Relaxed point defects in Fe4CoAl5 (P4/mmm)

Each is one defect in a periodic cell, named by the atoms that it adds and removes. Nearby atoms may have rearranged, and its site needn't be the most stable one. Unless it was free, the lattice is the bulk crystal's, which may come from another functional.

One Fe vacancy (Al50Co10Fe39, net moment 2.2 μB), relaxed in r2SCAN:
99
Lattice="8.2671 2.7557 0 2.7557 -8.2671 0 0 0 -16.2162" pbc="T T T"
Co 2.755 -5.53 -16.185
Co 5.506 -5.516 -16.204
Co 8.285 -5.512 -16.185
Co 2.751 -2.75 -16.204
Co 8.272 -2.761 -16.204
Co 0 0 -16.197
Co 2.737 0 -16.185
Co 5.517 0.005 -16.204
Co 8.267 0.018 -16.185
Al 4.12 -6.902 -14.686
Al 1.378 -4.134 -14.749
Al 4.137 -4.13 -14.75
Al 6.885 -4.131 -14.75
Al 9.658 -4.147 -14.686
Al 1.365 -1.364 -14.686
Al 4.137 -1.381 -14.75
Al 6.886 -1.382 -14.75
Al 4.134 1.378 -14.749
Al 6.903 1.391 -14.686
Fe 2.754 -5.461 -13.096
Fe 5.501 -5.506 -13.097
Fe 8.217 -5.513 -13.096
Fe 5.511 -2.756 -13.096
Fe 8.262 -2.766 -13.097
Fe 2.761 -2.745 -13.097
Fe 2.806 0.002 -13.096
Fe 5.522 -0.005 -13.097
Fe 8.269 -0.05 -13.096
Al 4.124 -6.899 -11.509
Al 9.654 -4.143 -11.509
Al 1.368 -1.368 -11.509
Al 6.899 1.387 -11.509
Al 1.378 -4.134 -11.436
Al 4.136 -4.129 -11.436
Al 6.885 -4.131 -11.436
Al 4.138 -1.38 -11.436
Al 6.887 -1.383 -11.436
Al 4.134 1.378 -11.436
Fe 2.757 -5.537 -9.802
Fe 5.507 -5.516 -9.784
Fe 8.292 -5.51 -9.802
Fe 2.751 -2.751 -9.784
Fe 5.511 -2.756 -9.774
Fe 8.271 -2.76 -9.784
Fe 0 0 -9.818
Fe 2.73 -0.001 -9.802
Fe 5.516 0.004 -9.784
Fe 8.266 0.025 -9.802
Al 4.134 -6.889 -8.117
Al 1.378 -4.134 -8.129
Al 4.129 -4.136 -8.123
Al 6.892 -4.138 -8.123
Al 9.645 -4.133 -8.117
Al 1.378 -1.379 -8.117
Al 4.131 -1.374 -8.123
Al 6.893 -1.375 -8.123
Al 4.134 1.378 -8.129
Al 6.888 1.378 -8.117
Fe 5.513 -5.512 -6.451
Fe 2.755 -2.758 -6.451
Fe 5.511 -2.756 -6.451
Fe 8.268 -2.754 -6.451
Fe 5.509 0 -6.451
Fe 2.755 -5.511 -6.449
Fe 8.267 -5.512 -6.449
Fe 0 0 -6.448
Fe 2.756 0 -6.449
Fe 8.267 0 -6.449
Al 4.134 -6.888 -4.777
Al 1.378 -4.134 -4.777
Al 4.135 -4.133 -4.777
Al 6.889 -4.133 -4.777
Al 9.644 -4.133 -4.777
Al 1.379 -1.378 -4.777
Al 4.134 -1.379 -4.777
Al 6.888 -1.378 -4.777
Al 4.134 1.378 -4.777
Al 6.889 1.377 -4.777
Fe 2.755 -5.511 -3.113
Fe 5.512 -5.512 -3.112
Fe 8.267 -5.512 -3.113
Fe 2.755 -2.756 -3.112
Fe 5.511 -2.756 -3.111
Fe 8.268 -2.755 -3.112
Fe 0 0 -3.114
Fe 2.756 0.001 -3.113
Fe 5.511 0.001 -3.112
Fe 8.268 0 -3.113
Al 4.133 -6.89 -1.455
Al 4.128 -4.137 -1.453
Al 6.893 -4.139 -1.453
Al 9.646 -4.134 -1.455
Al 1.377 -1.377 -1.455
Al 4.13 -1.372 -1.453
Al 6.895 -1.374 -1.453
Al 6.89 1.379 -1.455
Al 1.378 -4.134 -1.446
Al 4.134 1.378 -1.446
Co 5.511 -2.756 0

One Co vacancy (Al50Co9Fe40, net moment 1.2 μB), relaxed in r2SCAN:
99
Lattice="8.2671 2.7557 0 2.7557 -8.2671 0 0 0 -16.2162" pbc="T T T"
Al 4.104 -6.915 -14.804
Al 9.67 -4.163 -14.804
Al 4.129 -4.126 -14.75
Al 6.882 -4.138 -14.75
Al 4.141 -1.374 -14.75
Al 6.893 -1.385 -14.75
Al 1.353 -1.348 -14.804
Al 6.919 1.403 -14.804
Al 1.378 -4.134 -14.745
Al 4.134 1.378 -14.745
Fe 2.755 -5.536 -13.116
Fe 5.504 -5.517 -13.105
Fe 8.292 -5.512 -13.116
Fe 5.511 -2.756 -13.101
Fe 8.272 -2.764 -13.105
Fe 2.75 -2.748 -13.105
Fe 0 0 -13.098
Fe 2.731 0 -13.116
Fe 5.519 0.005 -13.105
Fe 8.267 0.025 -13.116
Al 1.378 -4.134 -11.454
Al 4.13 -4.135 -11.45
Al 6.89 -4.137 -11.45
Al 4.132 -1.375 -11.45
Al 6.893 -1.377 -11.45
Al 4.134 1.378 -11.454
Al 4.136 -6.886 -11.435
Al 9.642 -4.131 -11.435
Al 1.381 -1.381 -11.435
Al 6.886 1.375 -11.435
Fe 2.756 -5.508 -9.774
Fe 5.514 -5.51 -9.777
Fe 8.264 -5.511 -9.774
Fe 2.757 -2.758 -9.777
Fe 5.511 -2.756 -9.779
Fe 8.266 -2.753 -9.777
Fe 0 0 -9.773
Fe 2.759 0 -9.774
Fe 5.509 -0.001 -9.777
Fe 8.267 -0.003 -9.774
Al 4.135 -6.889 -8.108
Al 1.378 -4.134 -8.108
Al 4.135 -4.133 -8.108
Al 6.889 -4.132 -8.108
Al 9.644 -4.133 -8.108
Al 1.379 -1.379 -8.108
Al 4.134 -1.38 -8.108
Al 6.887 -1.379 -8.108
Al 4.134 1.378 -8.108
Al 6.888 1.377 -8.108
Fe 2.756 -5.508 -6.442
Fe 5.514 -5.51 -6.439
Fe 8.264 -5.511 -6.442
Fe 2.757 -2.758 -6.439
Fe 5.511 -2.756 -6.437
Fe 8.266 -2.753 -6.439
Fe 0 0 -6.444
Fe 2.759 0 -6.442
Fe 5.509 -0.001 -6.439
Fe 8.267 -0.003 -6.442
Al 4.136 -6.886 -4.781
Al 1.378 -4.134 -4.763
Al 4.13 -4.135 -4.766
Al 6.89 -4.137 -4.766
Al 9.642 -4.131 -4.781
Al 1.381 -1.381 -4.781
Al 4.132 -1.375 -4.766
Al 6.893 -1.377 -4.766
Al 4.134 1.378 -4.763
Al 6.886 1.375 -4.781
Fe 2.755 -5.536 -3.1
Fe 5.504 -5.517 -3.111
Fe 8.292 -5.512 -3.1
Fe 5.511 -2.756 -3.115
Fe 8.272 -2.764 -3.111
Fe 2.75 -2.748 -3.111
Fe 0 0 -3.119
Fe 2.731 0 -3.1
Fe 5.519 0.005 -3.111
Fe 8.267 0.025 -3.1
Al 1.378 -4.134 -1.471
Al 4.129 -4.126 -1.466
Al 6.882 -4.138 -1.466
Al 4.141 -1.374 -1.466
Al 6.893 -1.385 -1.466
Al 4.134 1.378 -1.471
Al 4.104 -6.915 -1.412
Al 9.67 -4.163 -1.412
Al 1.353 -1.348 -1.412
Al 6.919 1.403 -1.412
Co 2.748 -5.463 0
Co 5.484 -5.518 0
Co 8.219 -5.519 0
Co 5.511 -2.756 0
Co 8.273 -2.783 0
Co 2.749 -2.728 0
Co 2.804 0.007 0
Co 5.539 0.006 0
Co 8.275 -0.048 0

One Al vacancy (Al49Co10Fe40), relaxed in r2SCAN:
99
Lattice="8.2671 2.7557 0 2.7557 -8.2671 0 0 0 -16.2162" pbc="T T T"
Al 4.134 -6.889 -14.742
Al 1.378 -4.133 -14.747
Al 4.134 -4.134 -14.747
Al 6.89 -4.134 -14.747
Al 9.645 -4.133 -14.747
Al 1.378 -1.377 -14.747
Al 4.133 -1.379 -14.747
Al 6.889 -1.378 -14.746
Al 4.133 1.378 -14.747
Al 6.888 1.378 -14.747
Fe 2.757 -8.263 -13.087
Fe 2.759 -5.513 -13.087
Fe 5.51 -5.515 -13.087
Fe 8.267 -5.511 -13.089
Fe 2.756 -2.756 -13.089
Fe 5.512 -2.762 -13.093
Fe 8.274 -2.755 -13.093
Fe 2.752 0.001 -13.087
Fe 5.505 0 -13.093
Fe 8.267 0.007 -13.093
Al 4.134 -6.889 -11.384
Al 1.375 -4.126 -11.437
Al 4.135 -4.141 -11.417
Al 6.897 -4.131 -11.437
Al 9.652 -4.132 -11.417
Al 1.376 -1.371 -11.417
Al 4.136 -1.385 -11.437
Al 6.889 -1.378 -11.439
Al 4.126 1.376 -11.417
Al 6.882 1.375 -11.437
Fe 8.267 -5.511 -9.77
Fe 2.756 -2.756 -9.77
Fe 5.519 -2.759 -9.771
Fe 8.27 -2.748 -9.771
Fe 5.509 -0.007 -9.771
Fe 8.26 0.003 -9.771
Fe 2.761 -8.259 -9.729
Fe 2.764 -5.517 -9.729
Fe 5.506 -5.519 -9.729
Fe 2.748 0.006 -9.729
Al 6.86 -6.892 -8.108
Al 4.136 -4.163 -8.108
Al 1.376 -4.119 -8.108
Al 6.904 -4.132 -8.108
Al 9.674 -4.131 -8.108
Al 4.135 -1.393 -8.108
Al 6.889 -1.378 -8.108
Al 1.375 -1.349 -8.108
Al 6.875 1.376 -8.108
Fe 2.761 -8.259 -6.487
Fe 2.764 -5.517 -6.487
Fe 5.506 -5.519 -6.487
Fe 2.748 0.006 -6.487
Fe 8.267 -5.511 -6.447
Fe 2.756 -2.756 -6.447
Fe 5.519 -2.759 -6.445
Fe 8.27 -2.748 -6.445
Fe 5.509 -0.007 -6.445
Fe 8.26 0.003 -6.445
Al 4.134 -6.889 -4.832
Al 1.375 -4.126 -4.779
Al 4.135 -4.141 -4.799
Al 6.897 -4.131 -4.779
Al 9.652 -4.132 -4.799
Al 1.376 -1.371 -4.799
Al 4.136 -1.385 -4.779
Al 6.889 -1.378 -4.777
Al 4.126 1.376 -4.799
Al 6.882 1.375 -4.779
Fe 2.757 -8.263 -3.129
Fe 2.759 -5.513 -3.129
Fe 5.51 -5.515 -3.129
Fe 8.267 -5.511 -3.127
Fe 2.756 -2.756 -3.127
Fe 5.512 -2.762 -3.123
Fe 8.274 -2.755 -3.123
Fe 2.752 0.001 -3.129
Fe 5.505 0 -3.123
Fe 8.267 0.007 -3.123
Al 4.134 -6.889 -1.474
Al 1.378 -4.133 -1.469
Al 4.134 -4.134 -1.47
Al 6.89 -4.134 -1.469
Al 9.645 -4.133 -1.47
Al 1.378 -1.377 -1.47
Al 4.133 -1.379 -1.469
Al 6.889 -1.378 -1.47
Al 4.133 1.378 -1.47
Al 6.888 1.378 -1.469
Co 2.756 -8.266 0
Co 2.757 -5.512 0
Co 5.511 -5.513 0
Co 8.267 -5.511 0
Co 2.756 -2.756 0
Co 5.512 -2.757 0
Co 8.268 -2.755 0
Co 2.754 0 0
Co 5.51 0 0
Co 8.267 0.001 0
